Relaxed structures from a DFT study of these cases:
- an N dangling bond (backed by two Si) with O in place of the N near the interface of Si4O5N2 on Si(001)
- an N dangling bond (backed by two Si) near the interface of Si4O5N2 on Si(001)

They can include metastable forms and reference structures, such as a clean host or a free molecule. Learned potentials proposed many of the starting structures, and made any amorphous part.

A periodic cell (H5N21O55Si154), relaxed in r2SCAN:
235
Lattice="11.5491 0 0 0 11.5491 0 -0.5436 -0.5228 28.8671" pbc="T T T"
O 10.903 7.304 0.16
O 3.298 11.326 0.319
O 0.39 11.355 0.3
Si 10.295 11.424 0.502
Si 9.279 3.845 0.558
O 5.147 6.032 0.587
Si 4.568 7.542 0.649
Si 4.941 11.257 0.621
Si 2.179 3.565 0.651
Si 5.166 3.293 0.807
Si 9.459 7.454 1.005
Si 2.267 7.592 1.008
Si 1.841 11.356 1.118
Si 9.552 1.795 1.808
O 5.547 8.076 1.838
Si 5.462 5.237 2.029
Si 1.783 5.531 2.019
Si 9.546 9.585 1.961
Si 5.472 1.469 2.122
Si 1.834 1.832 2.23
Si 9.372 5.517 2.221
Si 5.528 9.668 2.284
Si 1.812 9.426 2.374
Si 7.572 1.725 3.256
Si 11.347 1.863 3.407
Si 7.382 5.603 3.41
Si 11.395 5.561 3.425
Si 7.61 9.655 3.389
Si 3.642 5.563 3.501
Si 11.334 9.457 3.512
Si 3.692 1.726 3.628
Si 3.682 9.568 3.736
Si 7.49 3.651 4.731
Si 7.492 7.609 4.7
Si 7.574 -0.062 4.814
Si 11.349 7.5 4.81
Si 11.357 11.451 4.78
Si 3.693 3.688 4.912
Si 11.373 3.705 4.857
Si 3.692 7.514 4.871
Si 3.636 11.449 5.049
Si 9.4 7.533 6.134
Si 9.471 -0.103 6.189
Si 1.741 3.684 6.235
Si 5.638 3.673 6.214
Si 9.409 3.701 6.161
Si 1.73 7.535 6.184
Si 5.635 7.556 6.182
Si 5.652 11.427 6.22
Si 1.662 -0.112 6.252
Si 9.414 5.63 7.539
Si 1.704 9.476 7.533
Si 5.613 9.482 7.55
Si 9.439 9.48 7.506
Si 1.72 1.782 7.612
Si 5.622 1.768 7.593
Si 9.45 1.794 7.57
Si 1.741 5.629 7.577
Si 5.645 5.627 7.551
Si 3.676 1.754 8.922
Si 7.533 1.76 8.944
Si 3.695 5.634 8.915
Si 7.53 5.631 8.949
Si 11.35 5.632 8.925
Si 3.645 9.496 8.87
Si 7.534 9.49 8.909
Si 11.353 9.486 8.902
Si 11.361 1.781 8.959
Si -0.176 -0.161 10.312
Si 3.659 -0.168 10.284
Si 7.522 -0.16 10.32
Si -0.177 3.697 10.296
Si 3.683 3.679 10.261
Si 7.52 3.683 10.277
Si -0.176 7.588 10.271
Si 3.659 7.597 10.254
Si 7.53 7.583 10.28
Si 9.436 3.646 11.62
Si 1.77 3.66 11.637
Si 5.596 3.687 11.631
Si 9.462 7.607 11.629
Si 5.582 7.661 11.61
Si 1.763 -0.171 11.688
Si 5.565 -0.16 11.665
Si 9.455 -0.155 11.684
Si 1.746 7.56 11.655
Si 9.481 5.616 12.846
Si 5.537 5.697 12.851
Si 5.564 1.759 13.02
Si 1.756 5.589 12.965
Si 1.747 1.756 13.06
Si 9.443 1.761 13.057
Si 1.804 9.461 13.082
Si 5.616 9.522 13.114
Si 9.449 9.493 13.077
Si 7.516 5.776 14.047
Si -0.213 5.439 14.253
Si 3.695 5.675 14.313
Si -0.183 1.708 14.442
Si 7.482 1.726 14.386
Si 3.675 1.811 14.44
Si -0.152 9.417 14.402
Si 3.714 9.457 14.532
Si 7.558 9.622 14.519
Si 7.333 3.861 15.293
Si -0.122 7.362 15.535
Si 7.532 7.546 15.599
Si 3.614 3.807 15.748
Si -0.182 -0.239 15.811
Si 3.737 -0.103 15.822
Si -0.262 3.611 15.838
Si 3.736 7.473 15.883
Si 7.623 -0.017 16.061
Si 9.071 3.857 16.758
Si 5.624 4.443 16.805
Si 9.491 7.078 16.784
Si 1.686 6.874 16.939
Si 1.749 0.167 17.031
H 1.731 1.666 17.046
Si 5.784 6.795 16.959
Si 1.705 4.366 17.068
Si 5.584 -0.048 17.317
N 9.298 5.423 17.428
Si 9.685 -0.042 17.48
O 8.305 2.754 17.784
O 1.371 7.827 18.248
O 5.366 10.102 18.215
N 5.656 1.335 18.437
O 6.041 3.948 18.351
N 9.78 7.631 18.421
O 10.248 1.115 18.533
O 1.987 3.695 18.548
O 6.293 6.961 18.518
O 9.477 10.232 18.465
Si 6.903 2.594 18.613
Si 9.713 6.006 18.962
Si 1.848 -0.063 19.368
Si 9.39 8.933 19.426
O 11.139 5.446 19.488
N 3.564 -0.113 19.621
O 3.419 8.657 19.572
Si 4.431 9.93 19.559
Si 1.811 8.363 19.703
Si 4.544 1.311 19.8
Si 7.146 7.055 19.897
Si 10.872 1.318 20.038
N 1.05 1.479 19.956
Si 1.929 3.031 20.032
N 7.802 8.661 20.017
O 7.404 2.318 20.118
N 8.501 5.926 20.142
N 1.189 9.981 20.063
N 3.491 2.518 20.571
O 1.366 7.096 20.704
O 7.563 -0.304 20.808
Si 0.462 5.688 20.845
O 10.372 9.019 20.77
O 5.416 9.697 20.821
O 10.604 -0.011 20.91
O 10.147 2.498 20.89
H 6.155 6.827 20.949
O 1.337 4.284 20.969
Si 7.021 9.741 21.073
Si 7.05 1.181 21.242
Si -0.103 10.189 21.185
N 5.37 1.149 21.354
Si 9.03 5.643 21.748
H 2.897 0.527 22.092
Si 3.881 1.613 22.079
N 10.772 5.856 22.068
O 8.635 4.154 22.236
Si 9.26 2.668 22.262
O 8.002 1.649 22.461
O 8.113 6.691 22.578
O 7.33 9.271 22.608
O 0.537 10.371 22.675
Si 7.238 7.82 23.324
O 5.648 7.437 23.366
O 3.957 2.046 23.65
O 10.187 2.439 23.555
Si 10.948 6.179 23.752
O 10.773 7.773 24.044
Si 1.01 10.89 24.163
H 7.067 4.387 24.334
O 3.227 8.105 24.325
O 2.518 -0.072 24.367
O 0.762 5.549 24.396
O 9.651 5.533 24.489
O 0.057 0.549 24.639
Si 4.706 7.525 24.68
Si 3.58 1.04 24.912
Si 10.493 1.671 24.937
N 7.834 7.755 24.93
N 0.876 9.481 25.123
N 7.1 4.958 25.167
Si 8.373 6.09 25.328
Si 10.898 8.762 25.335
O 4.912 0.27 25.418
O 4.591 6.041 25.364
O 9.786 9.923 25.442
Si 2.198 8.505 25.538
O 9.21 0.933 25.601
N 5.374 8.63 25.819
O 11.006 2.795 25.967
Si 1.306 5.562 25.956
Si 7.055 8.842 26.04
N 7.27 10.564 26.026
O 3.023 1.944 26.134
Si 5.718 5.156 26.159
O 1.836 7.065 26.197
Si 8.897 11.03 26.245
O 2.429 4.456 26.325
Si 5.927 -0.071 26.653
O 10.886 7.896 26.696
O 2.953 9.381 26.655
N 5.072 3.688 26.78
Si 3.374 3.301 26.986
N -0.012 5.251 27.015
N 8.853 6.161 26.954
Si 4.449 9.11 27.172
O 6.478 1.315 27.294
Si -0.413 3.61 27.347
O 6.279 6.045 27.411
Si 10.443 6.511 27.426
O 7.443 8.391 27.559
O 9.218 11.026 27.838
Si 6.053 2.767 27.917
N 5.094 10.548 27.88
Si 7.608 6.804 27.954
O 0.688 2.821 28.214
O 4.374 7.898 28.221
O 9.853 3.591 28.293
O 7.399 3.462 28.486
H 1.203 7.311 28.519
N 3.163 3.016 28.708

A periodic cell (H5N21O55Si154, charge +1, net moment 1 μB), relaxed in r2SCAN:
235
Lattice="11.5491 0 0 0 11.5491 0 -0.5436 -0.5228 28.8671" pbc="T T T"
O 10.902 7.305 0.16
O 3.297 11.329 0.338
O 0.387 11.355 0.316
Si 10.29 11.428 0.5
Si 2.176 3.564 0.647
Si 9.274 3.849 0.553
O 5.146 6.031 0.593
Si 4.571 7.543 0.648
Si 4.943 11.263 0.618
Si 5.162 3.291 0.799
Si 9.457 7.454 0.999
Si 2.268 7.592 1.006
Si 1.838 11.358 1.125
Si 9.548 1.799 1.813
O 5.549 8.08 1.839
Si 5.461 5.235 2.031
Si 1.783 5.532 2.026
Si 9.539 9.584 1.964
Si 5.475 1.474 2.129
Si 1.829 1.837 2.243
Si 9.372 5.519 2.222
Si 5.528 9.668 2.292
Si 1.809 9.419 2.381
Si 7.573 1.727 3.261
Si 11.342 1.866 3.41
Si 7.384 5.601 3.411
Si 11.393 5.56 3.425
Si 7.608 9.657 3.395
Si 3.641 5.557 3.502
Si 11.326 9.463 3.512
Si 3.692 1.725 3.629
Si 3.677 9.566 3.74
Si 7.49 3.653 4.737
Si 7.491 7.609 4.703
Si 7.575 -0.06 4.821
Si 11.35 7.501 4.812
Si 11.355 11.452 4.787
Si 3.692 3.687 4.92
Si 11.37 3.708 4.864
Si 3.693 7.509 4.876
Si 3.637 11.445 5.056
Si 9.399 7.535 6.133
Si 9.468 -0.101 6.195
Si 1.739 3.684 6.238
Si 5.638 3.672 6.217
Si 9.408 3.702 6.165
Si 1.729 7.536 6.185
Si 5.636 7.556 6.183
Si 5.653 11.428 6.225
Si 1.66 -0.11 6.256
Si 9.415 5.632 7.539
Si 1.708 9.476 7.537
Si 9.44 9.48 7.508
Si 1.72 1.784 7.617
Si 5.62 1.77 7.598
Si 9.451 1.797 7.574
Si 1.74 5.63 7.578
Si 5.641 5.627 7.552
Si 5.614 9.482 7.552
Si 3.676 1.754 8.925
Si 7.533 1.76 8.945
Si 3.694 5.636 8.915
Si 7.53 5.633 8.946
Si 11.35 5.635 8.924
Si 3.648 9.497 8.873
Si 7.534 9.491 8.909
Si 11.352 9.487 8.901
Si 11.36 1.781 8.961
Si -0.174 -0.161 10.31
Si 3.66 -0.167 10.287
Si 7.523 -0.159 10.319
Si -0.175 3.699 10.293
Si 3.681 3.681 10.261
Si 7.519 3.686 10.274
Si -0.174 7.588 10.27
Si 3.659 7.596 10.254
Si 7.529 7.583 10.277
Si 9.436 3.646 11.616
Si 1.769 3.662 11.638
Si 5.596 3.688 11.63
Si 9.462 7.608 11.626
Si 5.583 7.661 11.611
Si 1.762 -0.171 11.689
Si 5.567 -0.16 11.665
Si 9.456 -0.156 11.68
Si 1.746 7.563 11.655
Si 9.482 5.616 12.84
Si 5.534 5.697 12.848
Si 5.565 1.762 13.017
Si 1.756 5.591 12.961
Si 1.748 1.756 13.057
Si 9.445 1.76 13.051
Si 1.806 9.462 13.082
Si 5.617 9.522 13.113
Si 9.45 9.494 13.073
Si 7.517 5.776 14.046
Si -0.213 5.439 14.252
Si 3.693 5.677 14.315
Si -0.182 1.706 14.441
Si 7.485 1.724 14.385
Si 3.675 1.81 14.439
Si -0.152 9.418 14.402
Si 3.715 9.459 14.533
Si 7.559 9.622 14.518
Si 7.332 3.86 15.288
Si -0.12 7.362 15.533
Si 7.534 7.546 15.595
Si 3.615 3.806 15.745
Si -0.179 -0.239 15.809
Si 3.738 -0.102 15.821
Si -0.259 3.611 15.833
Si 3.738 7.475 15.883
Si 7.625 -0.017 16.059
Si 9.071 3.855 16.759
Si 5.627 4.443 16.804
Si 9.493 7.076 16.786
Si 1.687 6.876 16.942
Si 1.75 0.168 17.033
H 1.728 1.666 17.036
Si 5.787 6.797 16.96
Si 1.708 4.366 17.07
Si 5.584 -0.048 17.32
N 9.3 5.42 17.425
Si 9.688 -0.043 17.483
O 8.306 2.752 17.778
O 1.37 7.829 18.246
O 5.367 10.1 18.21
O 6.047 3.947 18.346
N 5.657 1.336 18.434
N 9.779 7.63 18.418
O 10.25 1.116 18.53
O 1.989 3.691 18.544
O 6.298 6.96 18.514
O 9.478 10.228 18.459
Si 6.905 2.591 18.613
Si 9.714 6.004 18.963
Si 1.85 -0.064 19.373
Si 9.391 8.932 19.426
O 11.141 5.446 19.485
N 3.567 -0.114 19.616
O 3.421 8.656 19.565
Si 4.433 9.928 19.558
Si 1.813 8.362 19.704
Si 4.545 1.31 19.8
Si 7.147 7.055 19.898
Si 10.874 1.317 20.039
N 1.052 1.477 19.954
Si 1.931 3.03 20.033
N 7.803 8.661 20.015
O 7.408 2.316 20.115
N 8.501 5.924 20.141
N 1.191 9.981 20.063
N 3.493 2.517 20.569
O 1.367 7.094 20.701
O 7.565 -0.305 20.805
Si 0.462 5.687 20.844
O 10.375 9.016 20.766
O 5.418 9.696 20.817
O 10.604 -0.014 20.907
O 10.149 2.498 20.889
H 6.152 6.827 20.946
O 1.337 4.283 20.966
Si 7.023 9.742 21.073
Si 7.053 1.179 21.242
Si -0.102 10.187 21.185
N 5.373 1.149 21.352
Si 9.03 5.642 21.748
H 2.901 0.528 22.091
Si 3.884 1.614 22.079
N 10.772 5.857 22.067
O 8.636 4.153 22.235
Si 9.261 2.667 22.262
O 8.005 1.647 22.46
O 8.112 6.689 22.579
O 7.331 9.271 22.607
O 0.536 10.369 22.675
Si 7.237 7.819 23.323
O 5.647 7.439 23.366
O 10.189 2.44 23.555
O 3.958 2.045 23.651
Si 10.947 6.181 23.75
O 10.77 7.774 24.043
Si 1.009 10.889 24.162
H 7.062 4.388 24.334
O 3.224 8.107 24.328
O 2.517 -0.074 24.367
O 0.761 5.553 24.399
O 9.652 5.533 24.49
O 0.056 0.548 24.639
Si 4.704 7.527 24.679
Si 3.578 1.038 24.91
Si 10.494 1.671 24.934
N 7.832 7.754 24.931
N 0.874 9.481 25.126
N 7.098 4.957 25.169
Si 8.372 6.089 25.326
Si 10.897 8.762 25.333
O 4.91 0.27 25.422
O 4.588 6.044 25.366
O 9.784 9.923 25.444
Si 2.196 8.505 25.541
O 9.21 0.936 25.602
N 5.373 8.632 25.82
O 11.009 2.793 25.967
Si 1.304 5.565 25.956
Si 7.055 8.842 26.038
N 7.27 10.564 26.03
O 3.021 1.942 26.134
Si 5.716 5.159 26.157
O 1.835 7.066 26.205
Si 8.897 11.032 26.241
O 2.425 4.457 26.331
Si 5.928 -0.069 26.651
O 10.882 7.897 26.697
O 2.949 9.381 26.661
N 5.068 3.69 26.781
Si 3.371 3.3 26.979
N -0.013 5.252 27.018
N 8.849 6.159 26.954
Si 4.448 9.112 27.169
O 6.48 1.315 27.297
Si -0.417 3.611 27.343
O 6.273 6.043 27.415
Si 10.44 6.512 27.423
O 7.44 8.392 27.561
O 9.22 11.03 27.839
Si 6.051 2.767 27.91
Si 7.604 6.804 27.949
N 5.092 10.551 27.883
O 0.677 2.821 28.222
O 4.375 7.905 28.227
O 9.846 3.589 28.29
O 7.389 3.465 28.495
H 1.198 7.315 28.52
N 3.159 3.012 28.709

A periodic cell (H5N21O55Si154), relaxed in HSE06:
235
Lattice="11.5491 0 0 0 11.5491 0 -0.5436 -0.5228 28.8671" pbc="T T T"
O 10.903 7.291 0.157
O 3.292 11.32 0.338
O 0.383 11.356 0.326
Si 10.292 11.422 0.524
Si 9.278 3.833 0.563
O 5.145 6.037 0.609
Si 4.933 11.252 0.629
Si 2.179 3.572 0.662
Si 4.568 7.545 0.674
Si 5.149 3.3 0.813
Si 9.464 7.45 1
Si 2.268 7.589 1.037
Si 1.837 11.356 1.135
Si 9.555 1.793 1.827
O 5.548 8.08 1.859
Si 5.455 5.238 2.044
Si 1.789 5.529 2.043
Si 9.55 9.578 1.973
Si 5.465 1.471 2.125
Si 1.838 1.835 2.241
Si 9.375 5.513 2.221
Si 5.526 9.67 2.298
Si 1.81 9.427 2.392
Si 7.569 1.725 3.261
Si 11.351 1.865 3.419
Si 7.385 5.599 3.417
Si 11.393 5.559 3.435
Si 7.612 9.653 3.396
Si 3.643 5.565 3.52
Si 11.332 9.456 3.527
Si 3.694 1.727 3.639
Si 3.682 9.571 3.749
Si 7.491 3.648 4.737
Si 7.493 7.607 4.705
Si 7.575 -0.061 4.819
Si 11.349 7.498 4.819
Si 11.358 11.453 4.787
Si 3.697 3.688 4.923
Si 11.373 3.705 4.867
Si 3.693 7.517 4.883
Si 3.637 11.452 5.06
Si 9.4 7.532 6.14
Si 9.471 -0.101 6.193
Si 1.743 3.685 6.242
Si 5.642 3.673 6.221
Si 9.408 3.7 6.167
Si 1.73 7.535 6.192
Si 5.638 7.557 6.188
Si 5.655 11.428 6.225
Si 1.661 -0.111 6.258
Si 9.415 5.63 7.543
Si 1.706 9.477 7.537
Si 9.44 9.481 7.508
Si 1.721 1.783 7.617
Si 5.625 1.768 7.598
Si 9.451 1.795 7.574
Si 1.743 5.63 7.582
Si 5.647 5.628 7.555
Si 5.617 9.483 7.554
Si 3.678 1.754 8.923
Si 7.535 1.76 8.947
Si 3.697 5.635 8.917
Si 11.351 5.633 8.927
Si 3.647 9.498 8.87
Si 7.538 9.492 8.91
Si 11.354 9.488 8.902
Si 11.362 1.782 8.961
Si 7.532 5.632 8.951
Si -0.175 -0.16 10.312
Si 3.661 -0.167 10.285
Si 7.525 -0.159 10.322
Si -0.175 3.699 10.295
Si 3.686 3.679 10.26
Si 7.523 3.684 10.276
Si -0.174 7.59 10.27
Si 3.66 7.599 10.253
Si 7.533 7.585 10.28
Si 9.438 3.647 11.617
Si 1.773 3.662 11.634
Si 5.599 3.686 11.627
Si 9.464 7.61 11.627
Si 5.584 7.664 11.606
Si 1.764 -0.17 11.687
Si 5.567 -0.16 11.663
Si 9.458 -0.154 11.684
Si 1.747 7.563 11.652
Si 9.486 5.618 12.838
Si 5.539 5.697 12.839
Si 5.568 1.76 13.015
Si 1.759 5.592 12.959
Si 1.75 1.759 13.055
Si 9.446 1.764 13.053
Si 1.805 9.463 13.079
Si 5.619 9.523 13.112
Si 9.451 9.495 13.075
Si 7.518 5.777 14.032
Si -0.209 5.443 14.246
Si 3.7 5.675 14.302
Si -0.18 1.713 14.435
Si 7.485 1.727 14.379
Si 3.678 1.812 14.431
Si -0.15 9.42 14.399
Si 3.716 9.456 14.526
Si 7.56 9.624 14.516
Si 7.338 3.865 15.28
Si -0.118 7.363 15.532
Si 7.537 7.54 15.584
Si 3.618 3.809 15.735
Si -0.181 -0.231 15.803
Si 3.736 -0.101 15.811
Si -0.26 3.618 15.827
Si 3.746 7.466 15.87
Si 7.622 -0.013 16.054
Si 9.072 3.861 16.749
Si 5.628 4.444 16.788
Si 9.492 7.071 16.775
Si 5.794 6.793 16.949
Si 1.698 6.87 16.925
Si 1.749 0.186 17.017
H 1.731 1.685 17.01
Si 1.711 4.366 17.054
Si 5.577 -0.041 17.311
N 9.304 5.422 17.427
Si 9.684 -0.037 17.471
O 8.298 2.752 17.762
O 1.399 7.818 18.238
O 5.361 10.114 18.208
O 6.039 3.943 18.33
N 5.648 1.342 18.424
N 9.767 7.635 18.406
O 9.475 10.232 18.444
O 10.245 1.112 18.532
O 1.986 3.7 18.535
O 6.307 6.966 18.504
Si 6.9 2.593 18.595
Si 9.711 6.016 18.959
Si 1.85 -0.053 19.354
Si 9.391 8.941 19.412
O 11.135 5.465 19.491
N 3.563 -0.103 19.609
O 3.428 8.667 19.571
Si 4.432 9.943 19.553
Si 1.823 8.365 19.691
Si 4.541 1.321 19.788
N 1.051 1.485 19.94
Si 7.153 7.069 19.887
Si 10.876 1.314 20.033
Si 1.927 3.039 20.019
N 7.806 8.675 20.011
N 1.199 9.985 20.043
O 7.405 2.312 20.096
N 8.503 5.942 20.142
N 3.486 2.522 20.561
O 1.371 7.105 20.695
O 10.384 9.025 20.743
O 7.561 -0.3 20.825
Si 0.463 5.702 20.84
O 5.419 9.711 20.81
O 10.623 -0.016 20.901
O 10.151 2.48 20.901
H 6.155 6.846 20.935
O 1.335 4.295 20.952
Si 7.02 9.746 21.072
Si 7.045 1.19 21.23
Si -0.088 10.185 21.169
N 5.367 1.163 21.335
Si 9.035 5.654 21.746
H 2.901 0.525 22.08
Si 3.879 1.615 22.066
N 10.776 5.875 22.067
O 8.656 4.159 22.221
Si 9.259 2.667 22.264
O 7.985 1.67 22.451
O 8.102 6.686 22.578
O 7.318 9.262 22.601
O 0.55 10.359 22.661
Si 7.225 7.814 23.321
O 5.638 7.435 23.369
O 3.962 2.036 23.639
O 10.162 2.428 23.57
Si 10.943 6.184 23.753
O 10.77 7.772 24.061
Si 1.008 10.882 24.151
H 7.065 4.385 24.342
O 3.227 8.093 24.334
O 2.507 -0.061 24.358
O 0.75 5.544 24.397
O 9.641 5.54 24.477
O 0.04 0.53 24.617
Si 4.706 7.518 24.689
Si 3.58 1.039 24.904
Si 10.487 1.653 24.943
N 7.819 7.754 24.927
N 0.879 9.476 25.118
N 7.101 4.957 25.172
Si 8.368 6.096 25.322
Si 10.902 8.758 25.349
O 4.901 0.256 25.419
O 4.601 6.037 25.372
Si 2.195 8.492 25.541
O 9.783 9.906 25.479
O 9.214 0.914 25.62
N 5.367 8.624 25.83
O 11.015 2.764 25.979
Si 1.297 5.551 25.953
Si 7.047 8.838 26.044
N 7.263 10.559 26.042
O 3.036 1.951 26.123
Si 5.726 5.154 26.167
O 1.827 7.052 26.193
O 2.424 4.451 26.324
Si 8.892 11.018 26.271
Si 5.911 -0.08 26.657
O 10.903 7.886 26.705
O 2.946 9.358 26.664
N 5.072 3.691 26.79
N 8.857 6.169 26.944
Si 3.374 3.303 26.985
N -0.021 5.236 27.009
Si 4.442 9.1 27.184
O 6.448 1.308 27.299
Si -0.423 3.597 27.349
O 6.29 6.034 27.421
Si 10.446 6.504 27.424
O 7.439 8.384 27.558
Si 6.039 2.759 27.928
Si 7.617 6.802 27.949
N 5.081 10.541 27.887
O 9.209 11.02 27.863
O 0.669 2.832 28.244
O 4.369 7.902 28.246
O 9.831 3.575 28.278
O 7.386 3.431 28.514
H 1.208 7.292 28.544
N 3.154 3.021 28.706

A periodic cell (H5N21O55Si154, charge +1, net moment 1 μB), relaxed in HSE06:
235
Lattice="11.5491 0 0 0 11.5491 0 -0.5436 -0.5228 28.8671" pbc="T T T"
O 10.903 7.29 0.158
O 0.381 11.357 0.342
O 3.291 11.324 0.357
Si 10.288 11.426 0.522
Si 9.275 3.835 0.557
O 5.144 6.036 0.615
Si 4.935 11.258 0.624
Si 2.177 3.57 0.657
Si 4.571 7.546 0.674
Si 5.146 3.298 0.804
Si 9.462 7.449 0.994
Si 2.269 7.588 1.034
Si 1.835 11.357 1.141
Si 9.552 1.797 1.831
O 5.548 8.082 1.863
Si 5.456 5.236 2.046
Si 9.543 9.576 1.974
Si 5.469 1.476 2.131
Si 1.79 5.529 2.05
Si 9.375 5.515 2.221
Si 1.834 1.84 2.253
Si 5.525 9.67 2.306
Si 1.807 9.419 2.399
Si 7.57 1.725 3.265
Si 11.346 1.867 3.422
Si 7.387 5.596 3.417
Si 11.392 5.557 3.434
Si 7.611 9.654 3.402
Si 3.642 5.558 3.521
Si 11.325 9.46 3.526
Si 3.695 1.725 3.639
Si 3.676 9.568 3.754
Si 7.492 3.649 4.743
Si 7.494 7.606 4.707
Si 7.576 -0.061 4.825
Si 11.35 7.497 4.821
Si 11.357 11.452 4.795
Si 3.696 3.686 4.931
Si 11.371 3.708 4.875
Si 3.695 7.51 4.888
Si 3.639 11.447 5.067
Si 9.399 7.534 6.139
Si 9.469 -0.1 6.199
Si 1.742 3.684 6.245
Si 5.643 3.671 6.224
Si 9.408 3.7 6.17
Si 1.73 7.535 6.192
Si 5.64 7.556 6.189
Si 5.657 11.428 6.23
Si 1.659 -0.11 6.262
Si 9.417 5.631 7.543
Si 1.71 9.476 7.54
Si 9.442 9.48 7.51
Si 1.722 1.784 7.622
Si 5.624 1.768 7.602
Si 9.452 1.796 7.578
Si 1.743 5.629 7.583
Si 5.644 5.627 7.556
Si 5.617 9.482 7.556
Si 3.679 1.753 8.926
Si 7.536 1.759 8.948
Si 3.697 5.636 8.918
Si 7.532 5.634 8.949
Si 11.351 5.635 8.926
Si 3.65 9.497 8.873
Si 7.538 9.492 8.911
Si 11.353 9.489 8.902
Si 11.361 1.78 8.963
Si -0.171 -0.161 10.311
Si 3.662 -0.167 10.287
Si 7.527 -0.159 10.321
Si -0.172 3.7 10.292
Si 3.684 3.681 10.259
Si 7.522 3.686 10.273
Si -0.171 7.589 10.268
Si 3.661 7.598 10.253
Si 7.532 7.584 10.277
Si 9.439 3.647 11.613
Si 1.773 3.663 11.634
Si 5.6 3.687 11.625
Si 9.464 7.612 11.624
Si 5.585 7.664 11.607
Si 1.765 -0.171 11.688
Si 5.57 -0.161 11.664
Si 9.459 -0.155 11.68
Si 1.748 7.565 11.652
Si 9.488 5.618 12.833
Si 5.537 5.697 12.837
Si 5.569 1.762 13.012
Si 9.449 1.762 13.047
Si 1.76 5.593 12.956
Si 1.751 1.758 13.053
Si 1.808 9.462 13.08
Si 5.62 9.523 13.11
Si 9.453 9.495 13.072
Si 7.519 5.778 14.03
Si -0.208 5.442 14.246
Si 3.699 5.676 14.303
Si -0.179 1.712 14.435
Si 7.488 1.726 14.378
Si 3.678 1.812 14.431
Si -0.15 9.419 14.4
Si 3.717 9.457 14.527
Si 7.561 9.625 14.515
Si 7.338 3.864 15.275
Si -0.116 7.362 15.53
Si 7.538 7.541 15.58
Si 3.619 3.809 15.732
Si -0.178 -0.232 15.801
Si 3.736 -0.101 15.811
Si -0.257 3.618 15.824
Si 3.747 7.468 15.869
Si 7.623 -0.012 16.053
Si 9.071 3.86 16.751
Si 5.631 4.445 16.787
Si 9.492 7.069 16.776
Si 1.698 6.871 16.927
Si 1.75 0.186 17.019
H 1.728 1.685 17.001
Si 5.796 6.795 16.95
Si 1.713 4.366 17.056
Si 5.577 -0.04 17.313
N 9.304 5.42 17.425
Si 9.688 -0.037 17.475
O 8.297 2.75 17.755
O 1.398 7.821 18.235
O 5.361 10.113 18.203
O 6.043 3.943 18.325
N 5.648 1.343 18.421
N 9.765 7.634 18.404
O 9.476 10.229 18.439
O 10.246 1.113 18.53
O 1.987 3.696 18.532
O 6.312 6.966 18.5
Si 6.901 2.591 18.595
Si 9.71 6.015 18.96
Si 1.851 -0.054 19.358
Si 9.391 8.94 19.412
O 11.135 5.465 19.488
N 3.565 -0.103 19.603
O 3.428 8.666 19.564
Si 4.433 9.942 19.552
Si 1.824 8.365 19.692
Si 4.542 1.321 19.789
N 1.052 1.484 19.938
Si 7.152 7.07 19.889
Si 10.877 1.314 20.034
Si 1.928 3.039 20.02
N 7.806 8.675 20.01
N 1.2 9.985 20.043
O 7.407 2.311 20.093
N 8.502 5.942 20.142
N 3.487 2.521 20.56
O 1.371 7.104 20.692
O 10.386 9.023 20.74
O 7.562 -0.299 20.822
Si 0.463 5.702 20.84
O 5.42 9.711 20.807
O 10.622 -0.019 20.898
O 10.152 2.48 20.9
O 1.334 4.294 20.949
H 6.15 6.847 20.933
Si 7.021 9.747 21.071
Si 7.047 1.19 21.23
Si -0.088 10.184 21.169
N 5.368 1.164 21.334
Si 9.034 5.654 21.746
H 2.902 0.525 22.079
Si 3.881 1.616 22.066
N 10.775 5.875 22.065
O 8.655 4.159 22.22
Si 9.259 2.667 22.263
O 7.987 1.67 22.45
O 8.101 6.686 22.579
O 7.318 9.263 22.601
O 0.548 10.356 22.66
Si 7.224 7.816 23.319
O 5.636 7.437 23.37
O 3.963 2.036 23.64
O 10.162 2.43 23.57
Si 10.942 6.185 23.752
O 10.768 7.772 24.062
Si 1.007 10.881 24.149
H 7.062 4.385 24.344
O 3.225 8.098 24.337
O 2.506 -0.063 24.358
O 0.75 5.546 24.398
O 9.641 5.54 24.479
O 0.039 0.529 24.616
Si 4.704 7.522 24.688
Si 3.578 1.038 24.901
Si 10.487 1.653 24.94
N 7.817 7.755 24.928
N 0.877 9.477 25.121
N 7.099 4.958 25.174
Si 8.367 6.096 25.319
Si 10.901 8.758 25.349
O 4.898 0.257 25.422
O 4.598 6.042 25.375
Si 2.192 8.493 25.543
O 9.781 9.906 25.482
O 9.214 0.917 25.622
N 5.366 8.627 25.832
O 11.02 2.762 25.978
Si 1.295 5.554 25.952
Si 7.047 8.839 26.043
N 7.263 10.56 26.046
O 3.034 1.949 26.124
Si 5.723 5.158 26.166
O 1.826 7.053 26.198
O 2.42 4.452 26.328
Si 8.893 11.021 26.268
Si 5.912 -0.077 26.655
O 10.901 7.889 26.708
O 2.942 9.358 26.672
N 5.069 3.694 26.791
N 8.854 6.169 26.944
Si 3.372 3.303 26.977
N -0.023 5.237 27.011
Si 4.441 9.102 27.182
O 6.449 1.309 27.301
Si -0.427 3.598 27.344
O 6.284 6.033 27.426
Si 10.443 6.505 27.422
O 7.437 8.386 27.56
Si 6.038 2.761 27.92
Si 7.613 6.803 27.944
N 5.078 10.545 27.889
O 9.21 11.024 27.865
O 0.658 2.832 28.251
O 9.825 3.572 28.273
O 4.372 7.91 28.254
O 7.377 3.434 28.524
H 1.204 7.291 28.544
N 3.15 3.018 28.706
